Relaxed point defects in Sr3S4Ag2 (P63mc)

Each is one defect in a periodic cell, named by the atoms that it adds and removes. Nearby atoms may have rearranged, and its site needn't be the most stable one. Unless it was free, the lattice is the bulk crystal's, which may come from another functional.

Ag in place of one Sr atom (Ag29S56Sr41, charge -1), relaxed in r2SCAN+rVV10:
126
Lattice="-8.4653 -7.3312 0 -10.5816 3.6656 0 2.1163 3.6656 -28.2648" pbc="T T T"
S -12.694 -0.008 -28.259
S -8.463 -0.005 -28.256
S -4.228 -0.003 -28.26
S -10.579 3.659 -28.258
S -6.345 3.659 -28.259
S -8.462 7.326 -28.256
Sr -8.467 -2.452 -26.593
Sr -14.81 1.215 -26.593
Sr -10.582 1.217 -26.59
Sr -6.345 1.216 -26.592
Sr -2.114 1.219 -26.591
Sr -8.463 4.88 -26.589
Sr -4.23 4.88 -26.588
S -14.816 -1.224 -24.768
S -10.579 -1.224 -24.767
S -6.35 -1.227 -24.769
S -12.698 2.44 -24.768
S -8.464 2.437 -24.768
S -4.232 2.437 -24.767
S 0 2.44 -24.769
Sr -4.233 4.886 -22.952
Sr -8.468 -2.447 -22.948
Sr -14.815 1.219 -22.948
Sr -10.582 1.223 -22.945
Sr -6.349 1.222 -22.948
Sr -2.116 1.219 -22.947
Sr -8.469 4.885 -22.947
S -6.353 -3.664 -21.226
S -12.699 -0.001 -21.224
S -8.465 0 -21.229
S -4.234 -0.003 -21.227
S -10.583 3.666 -21.219
S -6.35 3.667 -21.223
S -2.12 3.664 -21.224
Sr -14.82 -1.217 -19.46
Sr -10.579 -1.219 -19.463
Sr -6.351 -1.22 -19.463
Sr -12.7 2.443 -19.457
Sr -8.466 2.445 -19.457
Sr -4.236 2.438 -19.46
Sr -0.006 2.445 -19.458
S -12.701 -2.442 -17.814
S -8.465 -2.437 -17.804
S -4.24 -2.441 -17.802
S -10.574 1.221 -17.797
S -6.351 1.22 -17.799
S -2.127 1.218 -17.795
S -8.47 4.9 -17.798
Ag -10.567 -3.664 -16.816
Ag -6.358 -3.646 -16.774
Ag -12.703 0.013 -16.821
Ag -8.453 -0.006 -16.768
Ag -4.251 -0.011 -16.769
Ag -10.579 3.664 -16.812
Ag -6.363 3.654 -16.816
Ag -12.699 -2.437 -15.125
Ag -8.445 -2.422 -15.07
Ag -4.263 -2.431 -15.071
Ag -10.539 1.202 -15.09
Ag -6.349 1.206 -15.068
Ag -2.163 1.2 -15.091
Ag -8.471 4.946 -15.091
S -10.587 -3.668 -14.184
S -12.691 0.001 -14.184
S -10.581 3.669 -14.176
S -6.352 3.681 -14.183
S -6.353 -3.625 -14.101
S -8.43 -0.014 -14.101
S -4.268 -0.02 -14.1
Sr -8.477 -4.882 -12.457
Sr -14.804 -1.215 -12.454
Sr -10.583 -1.227 -12.453
Sr -12.692 2.437 -12.458
Sr -8.456 2.456 -12.46
Sr -4.235 2.456 -12.456
Sr -6.349 -1.219 -12.077
S -8.566 -2.509 -10.669
S -4.121 -2.506 -10.667
S -16.934 -2.436 -10.653
S -10.566 1.227 -10.656
S -2.113 1.214 -10.654
S -6.344 1.348 -10.674
S -12.698 -2.443 -10.633
Sr -2.16 -1.228 -8.85
Sr -8.438 -4.847 -8.848
Sr -14.834 -1.173 -8.842
Sr -10.522 -1.225 -8.848
Sr -8.432 2.401 -8.849
Sr -4.26 2.389 -8.844
Ag -6.343 -1.232 -7.979
S -14.808 -3.657 -7.073
S -10.581 -3.674 -7.073
S -6.347 -3.689 -7.055
S -12.68 -0.007 -7.07
S -8.474 0.008 -7.057
S -4.216 -0.004 -7.054
S -10.573 3.661 -7.087
Sr -16.925 -2.459 -5.353
Sr -4.232 -2.452 -5.373
Sr -12.691 -2.449 -5.36
Sr -8.453 -2.444 -5.369
Sr -10.577 1.223 -5.352
Sr -6.339 1.216 -5.37
Sr -2.106 1.213 -5.356
S -6.338 -1.229 -3.652
S -12.686 -4.891 -3.649
S -8.456 -4.893 -3.641
S -14.806 -1.234 -3.647
S -10.577 -1.228 -3.647
S -2.112 -1.23 -3.643
S -8.457 2.432 -3.641
Ag -14.801 -3.678 -2.686
Ag -10.572 -3.668 -2.685
Ag -6.338 -3.669 -2.689
Ag -12.692 -0.009 -2.683
Ag -8.456 -0.014 -2.688
Ag -4.228 0.001 -2.691
Ag -10.577 3.659 -2.68
Ag -12.689 -4.893 -0.985
Ag -8.46 -4.891 -0.98
Ag -14.813 -1.231 -0.985
Ag -10.574 -1.232 -0.982
Ag -6.344 -1.229 -0.991
Ag -2.111 -1.231 -0.982
Ag -8.462 2.43 -0.983
S -4.23 -0.005 0.002

Sr in place of one S atom (Ag28S55Sr43, charge +2), relaxed in r2SCAN+rVV10:
126
Lattice="-8.4653 -7.3312 0 -10.5816 3.6656 0 2.1163 3.6656 -28.2648" pbc="T T T"
Sr -10.589 1.225 -26.675
Sr -6.288 1.171 -26.691
Sr -2.104 1.311 -26.677
Sr -4.312 4.864 -26.683
Sr -8.984 -2.144 -26.594
Sr -14.313 1.537 -26.593
Sr -8.456 4.282 -26.573
Sr -6.353 -3.678 -26.079
S -6.326 -1.256 -24.837
S -14.858 -1.239 -24.823
S -4.234 2.441 -24.821
S 0.008 2.475 -24.82
S -10.771 -1.144 -24.732
S -8.442 2.228 -24.733
S -12.541 2.558 -24.73
Sr -10.583 1.216 -22.865
Sr -6.315 1.214 -22.904
Sr -2.133 1.245 -22.901
Sr -4.253 4.853 -22.901
Sr -8.511 -2.407 -22.846
Sr -14.756 1.232 -22.844
Sr -8.481 4.823 -22.837
S -6.352 -3.669 -21.268
S -12.702 -0.023 -21.211
S -8.449 0 -21.211
S -4.222 -0.002 -21.22
S -6.353 3.646 -21.219
S -10.598 3.672 -21.209
S -2.127 3.669 -21.219
Sr -14.818 -1.227 -19.408
Sr -10.586 -1.222 -19.397
Sr -6.347 -1.23 -19.407
Sr -12.695 2.436 -19.396
Sr -8.469 2.434 -19.397
Sr -4.235 2.437 -19.394
Sr -0.001 2.441 -19.407
S -4.234 -2.45 -17.786
S -12.702 -2.449 -17.785
S -8.464 -2.446 -17.788
S -10.583 1.218 -17.779
S -6.349 1.215 -17.783
S -2.115 1.221 -17.785
S -8.467 4.886 -17.788
Ag -10.58 -3.669 -16.776
Ag -6.352 -3.673 -16.777
Ag -12.7 -0.009 -16.775
Ag -8.466 -0.007 -16.773
Ag -4.231 -0.007 -16.776
Ag -10.578 3.663 -16.775
Ag -6.354 3.661 -16.777
Ag -12.701 -2.443 -15.079
Ag -8.465 -2.444 -15.079
Ag -4.236 -2.444 -15.08
Ag -10.581 1.222 -15.078
Ag -6.348 1.22 -15.079
Ag -2.117 1.221 -15.08
Ag -8.462 4.888 -15.078
S -10.582 -3.665 -14.145
S -6.349 -3.666 -14.145
S -12.698 0 -14.144
S -8.464 0 -14.143
S -4.231 -0.001 -14.144
S -10.581 3.667 -14.145
S -6.348 3.664 -14.144
Sr -8.464 -4.886 -12.451
Sr -14.813 -1.219 -12.451
Sr -10.58 -1.219 -12.451
Sr -6.348 -1.22 -12.451
Sr -12.695 2.446 -12.451
Sr -8.465 2.446 -12.451
Sr -4.231 2.445 -12.451
S -16.926 -2.44 -10.642
S -12.696 -2.44 -10.641
S -8.462 -2.44 -10.64
S -4.233 -2.438 -10.64
S -10.581 1.225 -10.642
S -6.348 1.223 -10.64
S -2.115 1.228 -10.643
Sr -8.46 -4.886 -8.837
Sr -14.813 -1.216 -8.834
Sr -10.579 -1.217 -8.835
Sr -6.347 -1.217 -8.829
Sr -2.113 -1.212 -8.836
Sr -8.468 2.447 -8.836
Sr -4.232 2.448 -8.834
S -14.822 -3.661 -7.078
S -10.574 -3.667 -7.078
S -6.342 -3.662 -7.069
S -12.693 0.014 -7.078
S -8.468 0 -7.07
S -4.231 0.01 -7.07
S -10.579 3.672 -7.067
Sr -8.46 -2.457 -5.365
Sr -16.929 -2.438 -5.365
Sr -12.696 -2.438 -5.389
Sr -4.217 -2.425 -5.367
Sr -10.579 1.228 -5.366
Sr -6.365 1.234 -5.367
Sr -2.113 1.229 -5.366
S -12.708 -4.874 -3.676
S -14.798 -1.209 -3.675
S -10.582 -1.232 -3.676
S -6.351 -1.216 -3.67
S -8.458 -4.881 -3.557
S -2.119 -1.21 -3.564
S -8.466 2.441 -3.561
Ag -10.579 3.67 -2.913
Ag -10.57 -3.711 -2.751
Ag -6.357 -3.675 -2.764
Ag -14.862 -3.643 -2.765
Ag -12.659 0.049 -2.758
Ag -8.471 0.019 -2.757
Ag -4.216 0.004 -2.771
Ag -12.771 -4.861 -1.097
Ag -10.596 -1.269 -1.103
Ag -14.749 -1.184 -1.098
Ag -6.331 -1.223 -1.075
Ag -8.458 -5.625 -0.729
Ag -1.487 -0.87 -0.737
Ag -9.103 2.764 -0.738
S -14.882 -3.687 -0.074
S -10.546 -3.685 -0.069
S -6.367 -3.692 -0.096
S -8.479 0.047 -0.09
S -4.191 -0.007 -0.095
S -12.703 0.079 -0.06

Sr in place of one S atom (Ag28S55Sr43, charge +4), relaxed in r2SCAN+rVV10:
126
Lattice="-8.4653 -7.3312 0 -10.5816 3.6656 0 2.1163 3.6656 -28.2648" pbc="T T T"
S -4.281 -0.18 -28.224
S -8.309 -0.01 -28.157
S -10.533 3.633 -28.207
S -8.384 7.269 -28.207
Sr -8.399 -2.531 -26.408
Sr -14.798 1.16 -26.36
Sr -10.52 1.213 -26.377
Sr -6.325 1.172 -26.378
Sr -2.049 1.178 -26.421
Sr -8.382 4.819 -26.444
Sr -4.23 4.844 -26.335
S -10.547 -1.267 -24.766
S -4.187 2.397 -24.76
S 0.052 2.385 -24.76
S -14.786 -1.27 -24.716
S -6.323 -1.274 -24.72
S -12.665 2.4 -24.747
S -8.42 2.41 -24.728
Sr -8.441 -2.485 -22.817
Sr -14.789 1.188 -22.795
Sr -10.554 1.18 -22.806
Sr -6.323 1.179 -22.805
Sr -2.085 1.18 -22.821
Sr -8.443 4.846 -22.816
Sr -4.201 4.847 -22.79
S -6.329 -3.704 -21.176
S -12.674 -0.036 -21.172
S -8.443 -0.042 -21.177
S -4.206 -0.033 -21.175
S -10.56 3.627 -21.177
S -6.327 3.625 -21.175
S -2.088 3.623 -21.178
Sr -14.797 -1.261 -19.396
Sr -10.563 -1.261 -19.395
Sr -6.333 -1.26 -19.396
Sr -12.679 2.409 -19.395
Sr -8.448 2.405 -19.398
Sr -4.213 2.408 -19.396
Sr 0.019 2.405 -19.397
S -12.681 -2.478 -17.773
S -8.45 -2.481 -17.771
S -4.218 -2.48 -17.773
S -10.565 1.188 -17.773
S -6.334 1.187 -17.774
S -2.101 1.187 -17.771
S -8.451 4.85 -17.773
Ag -10.569 -3.702 -16.824
Ag -6.339 -3.705 -16.824
Ag -12.685 -0.032 -16.829
Ag -8.455 -0.036 -16.826
Ag -4.219 -0.037 -16.828
Ag -10.57 3.63 -16.824
Ag -6.337 3.633 -16.827
Ag -12.71 -2.458 -15.139
Ag -8.479 -2.461 -15.133
Ag -4.25 -2.461 -15.136
Ag -10.593 1.205 -15.135
Ag -6.365 1.203 -15.141
Ag -2.13 1.201 -15.135
Ag -8.481 4.869 -15.136
S -10.601 -3.685 -14.173
S -6.368 -3.683 -14.171
S -12.715 -0.016 -14.176
S -8.483 -0.017 -14.171
S -4.253 -0.018 -14.174
S -10.599 3.649 -14.17
S -6.366 3.649 -14.175
Sr -8.486 -4.902 -12.56
Sr -14.833 -1.234 -12.572
Sr -10.602 -1.239 -12.571
Sr -6.37 -1.235 -12.559
Sr -12.719 2.429 -12.565
Sr -8.483 2.431 -12.566
Sr -4.255 2.428 -12.57
S -12.733 -2.45 -10.693
S -8.5 -2.462 -10.675
S -16.96 -2.444 -10.682
S -4.26 -2.446 -10.682
S -10.614 1.203 -10.684
S -6.385 1.211 -10.67
S -2.147 1.21 -10.675
Sr -8.498 -4.906 -8.977
Sr -14.852 -1.207 -9.004
Sr -10.626 -1.244 -8.999
Sr -6.389 -1.245 -8.994
Sr -2.144 -1.232 -8.987
Sr -8.524 2.446 -9.008
Sr -4.267 2.443 -9.012
S -14.869 -3.606 -7.196
S -12.723 -0.016 -7.162
S -10.646 -3.695 -7.147
S -6.403 -3.626 -7.066
S -8.491 -0.047 -7.111
S -4.315 -0.036 -7.1
S -10.614 3.642 -7.126
Sr -6.421 1.368 -5.73
Sr -4.179 -2.516 -5.561
Sr -12.739 -2.439 -5.551
Sr -2.168 1.189 -5.554
Sr -8.624 -2.502 -5.539
Sr -16.978 -2.44 -5.507
Sr -10.617 1.174 -5.525
S -12.861 -5.041 -3.729
S -8.54 -4.831 -3.717
S -10.596 -1.277 -3.685
S -2.184 -1.323 -3.742
S -14.889 -1.197 -3.744
S -8.47 2.409 -3.693
Ag -10.74 3.682 -3.048
Ag -10.783 -3.774 -2.755
Ag -12.78 -0.163 -2.717
Ag -6.398 -4.354 -2.431
Ag -13.725 -3.025 -2.426
Ag -3.231 0.437 -2.338
Ag -9.703 0.743 -2.208
Sr -6.521 1.281 -1.855
Ag -16.915 -3.475 -1.452
Ag -8.82 -5.198 -1.1
Ag -12.145 2.128 -1.103
Ag -10.807 -1.493 -1.005
Ag -14.765 -1.144 -0.654
Ag -12.444 -4.839 -0.482
Ag -6.392 -1.497 -0.468
S -14.77 -3.751 -0.062
S -8.42 -0.033 -0.108
S -4.336 -0.034 -0.123

Sr in place of one S atom (Ag28S55Sr43, charge +1, atomic moments summing to 0.5 μB), loosely relaxed in r2SCAN+rVV10:
126
Lattice="-8.4653 -7.3312 0 -10.5816 3.6656 0 2.1163 3.6656 -28.2648" pbc="T T T"
Sr -6.287 1.058 -26.753
Sr -8.9 -2.06 -26.651
Sr -2.066 1.363 -26.661
Sr -14.413 1.581 -26.663
Sr -4.292 4.853 -26.687
Sr -10.68 1.245 -26.649
Sr -8.376 4.237 -26.613
Sr -6.369 -3.724 -26.064
S -6.34 -1.283 -24.753
S -4.254 2.424 -24.818
S -0.003 2.45 -24.759
S -6.382 6.056 -24.8
S -10.749 -1.168 -24.733
S -8.467 2.208 -24.723
S -12.615 2.538 -24.719
Sr -8.518 -2.422 -22.867
Sr -14.775 1.217 -22.872
Sr -10.598 1.203 -22.886
Sr -6.327 1.197 -22.934
Sr -2.151 1.234 -22.912
Sr -8.49 4.807 -22.867
Sr -4.259 4.838 -22.926
S -6.359 -3.688 -21.246
S -12.71 -0.033 -21.201
S -8.467 -0.007 -21.198
S -4.232 -0.015 -21.205
S -6.359 3.637 -21.21
S -10.607 3.656 -21.2
S -2.139 3.662 -21.206
Sr -14.827 -1.236 -19.423
Sr -10.59 -1.231 -19.41
Sr -6.355 -1.237 -19.427
Sr -12.705 2.431 -19.409
Sr -8.474 2.427 -19.413
Sr -4.242 2.429 -19.41
Sr -0.007 2.435 -19.424
S -12.708 -2.454 -17.78
S -8.469 -2.451 -17.782
S -4.241 -2.456 -17.781
S -10.588 1.213 -17.775
S -6.354 1.209 -17.778
S -2.12 1.216 -17.779
S -8.474 4.88 -17.782
Ag -10.583 -3.67 -16.784
Ag -6.356 -3.675 -16.784
Ag -12.703 -0.012 -16.783
Ag -8.468 -0.01 -16.78
Ag -4.234 -0.01 -16.784
Ag -10.583 3.658 -16.783
Ag -6.359 3.658 -16.784
Ag -12.701 -2.442 -15.084
Ag -8.466 -2.444 -15.085
Ag -4.235 -2.442 -15.085
Ag -10.581 1.222 -15.083
Ag -6.349 1.221 -15.084
Ag -2.116 1.223 -15.086
Ag -8.462 4.889 -15.084
S -10.582 -3.664 -14.14
S -6.348 -3.664 -14.139
S -12.698 0.001 -14.139
S -8.464 0 -14.137
S -4.231 0.001 -14.138
S -10.58 3.667 -14.139
S -6.348 3.666 -14.138
Sr -8.463 -4.883 -12.446
Sr -14.813 -1.217 -12.445
Sr -10.58 -1.218 -12.444
Sr -6.347 -1.218 -12.443
Sr -12.696 2.449 -12.445
Sr -8.463 2.447 -12.445
Sr -4.231 2.447 -12.444
S -16.927 -2.436 -10.643
S -12.695 -2.436 -10.642
S -8.461 -2.436 -10.642
S -4.23 -2.434 -10.642
S -10.58 1.23 -10.643
S -6.347 1.228 -10.641
S -2.112 1.232 -10.643
Sr -8.458 -4.875 -8.833
Sr -14.811 -1.208 -8.832
Sr -10.576 -1.211 -8.83
Sr -6.345 -1.209 -8.826
Sr -2.114 -1.206 -8.833
Sr -8.464 2.452 -8.832
Sr -4.231 2.455 -8.831
S -10.573 -3.658 -7.088
S -6.34 -3.653 -7.083
S -14.818 -3.649 -7.09
S -12.691 0.02 -7.091
S -8.465 0.009 -7.085
S -4.225 0.019 -7.084
S -10.578 3.683 -7.085
Sr -16.93 -2.424 -5.353
Sr -12.692 -2.427 -5.371
Sr -4.214 -2.414 -5.353
Sr -10.575 1.244 -5.357
Sr -6.358 1.243 -5.359
Sr -8.455 -2.445 -5.348
Sr -2.106 1.242 -5.35
S -12.704 -4.858 -3.689
S -14.795 -1.194 -3.691
S -10.577 -1.213 -3.704
S -6.342 -1.202 -3.694
S -8.458 -4.874 -3.589
S -2.105 -1.191 -3.605
S -8.465 2.46 -3.617
Ag -14.867 -3.636 -2.762
Ag -4.192 0.015 -2.76
Ag -10.565 3.701 -2.842
Ag -10.538 -3.719 -2.713
Ag -6.387 -3.679 -2.734
Ag -12.66 0.086 -2.739
Ag -8.46 0.073 -2.732
Ag -12.799 -4.836 -1.094
Ag -14.723 -1.2 -1.106
Ag -10.594 -1.204 -1.142
Ag -6.26 -1.172 -1.09
Ag -1.381 -1.043 -0.711
Ag -9.085 2.689 -0.705
Ag -8.485 -5.718 -0.571
S -14.957 -3.699 -0.088
S -6.215 -3.57 -0.11
S -10.703 -3.539 -0.081
S -8.408 -0.063 -0.093
S -4.14 0.046 -0.093
S -12.705 0.071 -0.042

Sr in place of one S atom (Ag28S55Sr43, charge +3, atomic moments summing to 0.3 μB), relaxed in r2SCAN+rVV10:
126
Lattice="-8.4653 -7.3312 0 -10.5816 3.6656 0 2.1163 3.6656 -28.2648" pbc="T T T"
S -4.248 -0.117 -28.183
S -8.304 -0.045 -28.194
S -10.578 3.625 -28.208
Sr -8.384 -2.555 -26.468
Sr -2.103 1.198 -26.48
Sr -8.391 4.822 -26.49
Sr -14.792 1.156 -26.413
Sr -10.531 1.197 -26.421
Sr -6.302 1.193 -26.449
Sr -4.251 4.83 -26.365
S -10.551 -1.28 -24.777
S -12.674 2.402 -24.756
S 0.031 2.378 -24.779
S -14.8 -1.271 -24.723
S -6.327 -1.274 -24.746
S -8.424 2.405 -24.746
S -4.206 2.398 -24.737
Sr -8.447 -2.489 -22.862
Sr -2.093 1.175 -22.855
Sr -8.455 4.843 -22.854
Sr -14.802 1.186 -22.833
Sr -10.565 1.176 -22.847
Sr -6.336 1.172 -22.845
Sr -4.213 4.847 -22.821
S -6.34 -3.707 -21.186
S -12.683 -0.036 -21.179
S -8.457 -0.047 -21.187
S -4.217 -0.036 -21.184
S -10.569 3.621 -21.186
S -6.339 3.62 -21.182
S -2.097 3.623 -21.184
Sr -14.809 -1.261 -19.41
Sr -10.571 -1.261 -19.406
Sr -6.341 -1.262 -19.412
Sr -12.689 2.408 -19.408
Sr -8.458 2.401 -19.412
Sr -4.223 2.403 -19.408
Sr 0.011 2.402 -19.411
S -12.691 -2.48 -17.773
S -8.457 -2.482 -17.771
S -4.227 -2.481 -17.772
S -10.575 1.187 -17.771
S -6.343 1.184 -17.773
S -2.109 1.187 -17.77
S -8.459 4.848 -17.773
Ag -10.576 -3.701 -16.816
Ag -6.344 -3.707 -16.816
Ag -12.694 -0.034 -16.818
Ag -8.462 -0.037 -16.818
Ag -4.226 -0.037 -16.82
Ag -10.576 3.63 -16.816
Ag -6.346 3.63 -16.819
Ag -12.711 -2.464 -15.126
Ag -8.479 -2.466 -15.124
Ag -4.25 -2.464 -15.126
Ag -10.595 1.2 -15.125
Ag -6.365 1.199 -15.128
Ag -2.131 1.198 -15.125
Ag -8.48 4.866 -15.127
S -10.6 -3.689 -14.159
S -6.367 -3.688 -14.159
S -12.715 -0.021 -14.16
S -8.483 -0.023 -14.159
S -4.252 -0.022 -14.16
S -10.599 3.644 -14.158
S -6.366 3.644 -14.162
Sr -8.486 -4.906 -12.53
Sr -14.832 -1.239 -12.538
Sr -10.602 -1.243 -12.535
Sr -6.369 -1.24 -12.53
Sr -12.718 2.425 -12.533
Sr -8.483 2.424 -12.536
Sr -4.253 2.423 -12.536
S -16.957 -2.452 -10.667
S -12.73 -2.459 -10.668
S -8.496 -2.464 -10.664
S -4.258 -2.456 -10.671
S -10.614 1.201 -10.666
S -6.374 1.206 -10.66
S -2.14 1.204 -10.659
Sr -8.512 2.433 -8.964
Sr -4.255 2.43 -8.954
Sr -8.491 -4.901 -8.929
Sr -6.381 -1.25 -8.948
Sr -14.85 -1.216 -8.945
Sr -10.62 -1.246 -8.943
Sr -2.152 -1.241 -8.934
S -14.863 -3.647 -7.155
S -10.607 -3.686 -7.107
S -6.389 -3.649 -7.064
S -12.746 -0.017 -7.117
S -8.485 -0.046 -7.099
S -4.3 -0.038 -7.075
S -10.609 3.639 -7.121
Sr -6.414 1.309 -5.634
Sr -16.982 -2.454 -5.464
Sr -12.723 -2.465 -5.511
Sr -10.611 1.174 -5.5
Sr -2.151 1.191 -5.495
Sr -8.543 -2.476 -5.429
Sr -4.239 -2.503 -5.445
S -12.819 -5.055 -3.685
S -8.538 -4.855 -3.7
S -14.85 -1.276 -3.707
S -10.604 -1.287 -3.679
S -2.14 -1.326 -3.747
S -8.508 2.437 -3.669
Ag -0.176 0.071 -2.913
Ag -6.355 -3.886 -2.7
Ag -10.699 -3.798 -2.682
Ag -12.735 -0.14 -2.749
Ag -3.482 0.164 -2.36
Ag -13.56 -3.037 -2.331
Ag -9.702 0.702 -2.221
Sr -6.574 1.328 -1.843
Ag -16.787 -3.217 -1.576
Ag -6.604 -1.623 -1.141
Ag -12.153 2.114 -1.076
Ag -8.446 -5.009 -0.998
Ag -10.824 -1.483 -0.952
Ag -14.832 -1.067 -0.843
Ag -12.403 -4.954 -0.5
S -8.432 -0.063 -0.105
S -4.442 -0.062 -0.095
S -14.754 -3.723 -0.043
S -10.467 3.602 -0.01

Sr in place of one Ag atom (Ag27S56Sr43, charge +1), loosely relaxed in r2SCAN+rVV10:
126
Lattice="-8.4653 -7.3312 0 -10.5816 3.6656 0 2.1163 3.6656 -28.2648" pbc="T T T"
S 2.114 3.665 -28.254
S -4.235 -0.074 -28.213
S -12.697 -0.007 -28.245
S -8.464 0.004 -28.244
S -10.588 3.661 -28.244
S -6.417 3.707 -28.208
S -2.042 3.702 -28.209
Sr -8.432 -2.429 -26.511
Sr -14.818 1.187 -26.518
Sr -10.583 1.219 -26.54
Sr -6.403 1.196 -26.461
Sr -2.07 1.187 -26.457
Sr -8.499 4.907 -26.515
Sr -4.227 4.944 -26.457
S -4.237 2.441 -24.763
S -14.821 -1.23 -24.716
S -10.573 -1.213 -24.729
S -6.34 -1.223 -24.715
S -12.697 2.428 -24.729
S -8.478 2.446 -24.729
S -0.004 2.45 -24.715
Sr -8.467 -2.443 -22.885
Sr -14.812 1.22 -22.884
Sr -10.582 1.221 -22.891
Sr -6.345 1.228 -22.877
Sr -2.126 1.222 -22.88
Sr -8.47 4.884 -22.885
Sr -4.228 4.878 -22.877
S -6.349 -3.667 -21.171
S -12.7 -0.005 -21.172
S -8.462 0.003 -21.173
S -4.234 0.002 -21.17
S -10.589 3.668 -21.171
S -6.348 3.666 -21.172
S -2.118 3.661 -21.169
Sr -14.817 -1.222 -19.419
Sr -10.581 -1.221 -19.422
Sr -6.351 -1.224 -19.419
Sr -12.699 2.439 -19.42
Sr -8.468 2.444 -19.421
Sr -4.235 2.444 -19.414
Sr 0.001 2.444 -19.42
S -12.699 -2.443 -17.764
S -8.467 -2.444 -17.765
S -4.233 -2.443 -17.763
S -10.582 1.222 -17.764
S -6.351 1.222 -17.763
S -2.115 1.221 -17.765
S -8.465 4.889 -17.764
Ag -10.582 -3.666 -16.793
Ag -6.352 -3.667 -16.792
Ag -12.696 -0.002 -16.794
Ag -8.467 -0.002 -16.792
Ag -4.231 0 -16.794
Ag -10.578 3.663 -16.794
Ag -6.352 3.665 -16.792
Ag -12.702 -2.442 -15.097
Ag -8.467 -2.443 -15.098
Ag -4.234 -2.442 -15.098
Ag -10.581 1.22 -15.097
Ag -6.35 1.221 -15.096
Ag -2.115 1.222 -15.099
Ag -8.463 4.888 -15.097
S -10.583 -3.666 -14.134
S -6.348 -3.666 -14.133
S -12.698 -0.001 -14.133
S -8.465 -0.002 -14.131
S -4.231 0 -14.132
S -10.581 3.665 -14.134
S -6.349 3.664 -14.131
Sr -8.465 -4.886 -12.469
Sr -14.813 -1.221 -12.467
Sr -10.582 -1.223 -12.467
Sr -6.348 -1.223 -12.467
Sr -12.695 2.444 -12.469
Sr -8.464 2.444 -12.467
Sr -4.232 2.446 -12.467
S -2.115 1.221 -10.65
S -16.93 -2.443 -10.649
S -12.697 -2.443 -10.649
S -8.462 -2.443 -10.648
S -4.233 -2.44 -10.648
S -10.581 1.221 -10.65
S -6.347 1.218 -10.646
Sr -8.464 -4.887 -8.862
Sr -14.812 -1.22 -8.864
Sr -10.58 -1.225 -8.864
Sr -2.115 -1.223 -8.863
Sr -8.465 2.443 -8.865
Sr -4.233 2.444 -8.863
Sr -6.349 -1.224 -8.849
S -14.815 -3.66 -7.099
S -10.587 -3.67 -7.098
S -6.347 -3.676 -7.1
S -12.689 -0.005 -7.1
S -8.472 0.004 -7.1
S -4.224 0.003 -7.1
S -10.581 3.665 -7.096
Sr -8.477 -2.453 -5.401
Sr -4.218 -2.453 -5.4
Sr -16.93 -2.445 -5.398
Sr -12.697 -2.445 -5.391
Sr -10.581 1.222 -5.399
Sr -6.347 1.235 -5.397
Sr -2.114 1.222 -5.399
S -6.348 -1.224 -3.769
S -12.71 -4.857 -3.666
S -8.501 -4.9 -3.669
S -2.088 -1.253 -3.672
S -14.782 -1.229 -3.667
S -10.603 -1.25 -3.668
S -8.456 2.478 -3.669
Ag -6.353 -3.913 -2.797
Ag -8.684 0.124 -2.798
Ag -3.995 0.13 -2.786
Ag -14.818 -3.652 -2.662
Ag -10.588 -3.672 -2.665
Ag -12.686 -0.005 -2.663
Ag -10.586 3.663 -2.671
Sr -6.347 -1.218 -1.052
Ag -12.703 -4.879 -0.965
Ag -8.482 -4.892 -0.971
Ag -14.801 -1.218 -0.968
Ag -10.583 -1.237 -0.965
Ag -2.103 -1.243 -0.964
Ag -8.459 2.458 -0.971
